Relaxed crystal structures

Dy4Cu3Sb8 (I-42m), relaxed in r2SCAN:
{"group": "I-42m", "cell": {"a": 6.104, "c": 19.193}, "sites": [["Dy", "8i", 0.2466, 0.2466, 0.1215], ["Cu", "2a", 0, 0, 0], ["Cu", "4c", 0, 0.5, 0], ["Sb", "4d", 0, 0.5, 0.25], ["Sb", "4e", 0, 0, 0.25], ["Sb", "8i", 0.2435, 0.2435, 0.4258]]}
